Relaxed structures from a DFT study of gaseous GeMeCl3; name: trichloro(methyl)germane

They can include metastable forms and fragments. An ion may have rearranged or come apart. Learned potentials proposed many of the starting structures.

The cation of GeMeCl3 (1 C, 3 Cl, 1 Ge and 3 H atoms, charge +1, doublet), relaxed in ωB97X-D3(BJ):
8
pbc="F F F"
Ge 0.339 -0.79 -0.605
C -0.389 0.907 0.691
H -1.011 0.331 1.374
H 0.576 1.256 1.054
H -0.886 1.494 -0.078
Cl -1.465 -1.505 -1.319
Cl 1.3 -1.944 0.816
Cl 1.537 0.25 -1.933

The anion of GeMeCl3 (1 C, 3 Cl, 1 Ge and 3 H atoms, charge -1, doublet), relaxed in ωB97X-D3(BJ):
8
pbc="F F F"
Ge 0.333 -0.77 -0.554
C -0.452 0.553 0.669
H -1.084 0.037 1.394
H 0.355 1.071 1.189
H -1.055 1.255 0.092
Cl -1.637 -1.118 -1.86
Cl 1.991 -1.578 0.959
Cl 1.549 0.549 -1.889
